Relaxed structures: Sb on ZnTe(110)

The contact is strained to fit the semiconductor's face, in one or more orientations, and the learned potential PET-MAD chose the terminations. DFT then relaxed each cell, with the semiconductor's middle held.

A periodic cell with two interfaces (Sb40Te42Zn42), relaxed in r2SCAN:
124
Lattice="0 6.1147 0 -12.9711 0 0 -6.463 -0.1611 46.6647" pbc="T T T"
Zn -12.971 0 1.081
Zn -8.647 0 1.081
Zn -4.324 0 1.081
Te -10.809 1.529 1.081
Te -6.486 1.529 1.081
Te -2.162 1.529 1.081
Zn -10.809 3.057 3.243
Zn -6.486 3.057 3.243
Zn -2.162 3.057 3.243
Te -12.971 4.586 3.243
Te -8.647 4.586 3.243
Te -4.324 4.586 3.243
Zn -12.971 0 5.405
Zn -8.647 0 5.405
Zn -4.324 0 5.405
Te -10.809 1.529 5.405
Te -6.486 1.529 5.405
Te -2.162 1.529 5.405
Te -12.971 4.569 7.55
Zn -10.797 3.051 7.57
Zn -6.486 3.058 7.555
Zn -2.175 3.051 7.57
Te -8.647 4.586 7.578
Te -4.324 4.586 7.578
Zn -12.971 -0.004 9.682
Te -10.802 1.513 9.739
Te -6.486 1.516 9.691
Te -2.17 1.512 9.737
Zn -8.636 -0.017 9.762
Zn -4.335 -0.017 9.762
Zn -6.486 3.018 11.848
Te -12.971 4.489 11.799
Zn -10.726 3.078 11.877
Zn -2.247 3.079 11.874
Te -8.617 4.602 11.945
Te -4.355 4.603 11.945
Zn -12.972 0.305 13.47
Te -10.75 1.468 14.011
Te -2.222 1.47 14.009
Te -6.485 1.6 14.005
Zn -8.443 5.959 14.262
Zn -4.526 5.96 14.262
Sb -4.697 5.15 16.814
Sb -8.267 5.151 16.814
Sb -14.449 2.013 16.862
Sb -11.486 2.016 16.865
Sb -14.791 5.084 16.957
Sb -11.144 5.087 16.955
Sb -7.944 2.096 17.182
Sb -5.02 2.095 17.182
Sb -14.452 5.069 19.857
Sb -11.486 5.07 19.855
Sb -14.787 2.041 20.114
Sb -11.149 2.041 20.121
Sb -8.234 2.104 20.111
Sb -4.731 2.103 20.11
Sb -7.96 5.181 20.354
Sb -5.009 5.181 20.354
Sb -14.444 2.047 23.074
Sb -11.496 2.043 23.08
Sb -14.771 5.124 23.271
Sb -11.155 5.123 23.274
Sb -8.241 5.157 23.306
Sb -4.714 5.155 23.304
Sb -7.952 2.103 23.6
Sb -5.015 2.102 23.592
Sb -14.437 5.093 26.279
Sb -11.48 5.083 26.281
Sb -14.767 2.04 26.513
Sb -11.169 2.053 26.523
Sb -8.236 2.102 26.577
Sb -4.732 2.092 26.568
Sb -7.94 5.168 26.732
Sb -5.003 5.16 26.724
Sb -14.44 2.04 29.42
Sb -11.453 2.048 29.436
Sb -14.77 5.078 29.51
Sb -11.126 5.114 29.517
Sb -8.224 5.146 29.626
Sb -4.703 5.133 29.617
Sb -7.926 2.067 29.975
Sb -4.998 2.059 29.978
Zn -17.471 2.878 32.534
Zn -8.42 2.879 32.532
Te -15.165 4.408 32.554
Te -10.727 4.41 32.551
Te -6.461 4.603 32.744
Zn -12.946 3.237 33.11
Zn -15.182 5.967 34.73
Zn -10.712 5.967 34.728
Te -12.946 1.304 34.802
Te -17.28 1.411 34.753
Te -8.614 1.412 34.752
Zn -6.462 5.984 34.897
Zn -17.263 2.912 36.922
Zn -12.947 2.895 36.947
Zn -8.632 2.912 36.922
Te -15.102 4.438 36.908
Te -10.793 4.438 36.907
Te -6.462 4.424 37.005
Te -17.265 1.376 39.093
Te -12.948 1.368 39.102
Te -8.631 1.376 39.093
Zn -15.113 5.953 39.09
Zn -10.783 5.953 39.09
Zn -6.463 5.973 39.124
Zn -17.272 2.896 41.26
Zn -12.949 2.896 41.26
Zn -8.625 2.896 41.26
Te -15.11 4.425 41.26
Te -10.787 4.425 41.26
Te -6.463 4.425 41.26
Te -17.272 1.368 43.422
Te -12.949 1.368 43.422
Te -8.625 1.368 43.422
Zn -15.11 5.954 43.422
Zn -10.787 5.954 43.422
Zn -6.463 5.954 43.422
Zn -17.272 2.896 45.584
Zn -12.949 2.896 45.584
Zn -8.625 2.896 45.584
Te -15.11 4.425 45.584
Te -10.787 4.425 45.584
Te -6.463 4.425 45.584

A periodic cell with two interfaces (Sb24Te24Zn24), relaxed in r2SCAN:
72
Lattice="4.3237 6.1147 0 -4.3237 6.1147 0 0.0953 3.0004 41.1264" pbc="T T T"
Zn 0 6.115 1.081
Te -2.162 7.643 1.081
Te 2.162 7.643 1.081
Zn 0 12.229 1.081
Te 0 4.586 3.243
Zn -2.162 9.172 3.243
Zn 2.162 9.172 3.243
Te 0 10.701 3.243
Zn 0 6.115 5.405
Te -2.162 7.643 5.405
Te 2.162 7.643 5.405
Zn 0 12.229 5.405
Te 0.012 4.583 7.561
Zn -2.159 9.154 7.568
Zn 2.152 9.186 7.559
Te -0.016 10.7 7.554
Zn 0.042 6.172 9.672
Te -2.172 7.577 9.685
Te 2.182 7.693 9.739
Zn -0.029 12.161 9.751
Te -0.001 4.522 11.775
Zn -2.124 9.066 11.854
Zn 1.972 9.284 11.851
Te -0.112 10.829 11.981
Sb -2.278 7.44 14.118
Sb 1.408 5.249 14.197
Sb 1.715 8.13 14.24
Sb -0.565 9.092 15.719
Sb -0.907 5.035 15.83
Sb 4.03 7.08 15.811
Sb 0.27 7.003 17.533
Sb 0.451 3.067 17.586
Sb 0.826 11.173 18.162
Sb -1.815 7.086 19.503
Sb 2.603 9.1 19.47
Sb -1.466 11.14 19.945
Sb -0.615 5.025 21.152
Sb -0.356 9.097 21.623
Sb -0.264 13.196 21.601
Sb 1.419 11.17 22.94
Sb -2.523 9.16 23.513
Sb 1.971 6.99 23.571
Sb -1.773 7.057 25.293
Sb -1.175 11.133 25.271
Sb 2.816 9.065 25.401
Sb 0.842 5.218 26.919
Sb 0.538 8.099 26.878
Sb 0.209 13.52 26.991
Te 2.371 10.782 29.144
Zn 0.058 2.906 29.269
Zn 0.283 9.242 29.272
Te -2.068 10.596 29.34
Zn -2.035 5.997 31.376
Te 0.075 7.645 31.384
Te 0.106 13.642 31.436
Zn 2.214 6.122 31.451
Zn 0.093 2.985 33.558
Zn 0.104 9.132 33.568
Te -2.079 10.645 33.562
Te 2.274 10.646 33.571
Zn -2.067 6.058 35.722
Zn 2.257 6.058 35.722
Te 0.095 7.586 35.722
Te 0.095 13.701 35.722
Zn 0.095 3 37.884
Zn 0.095 9.115 37.884
Te -2.067 10.644 37.884
Te 2.257 10.644 37.884
Zn -2.067 6.058 40.045
Zn 2.257 6.058 40.045
Te 0.095 7.586 40.045
Te 0.095 13.701 40.045
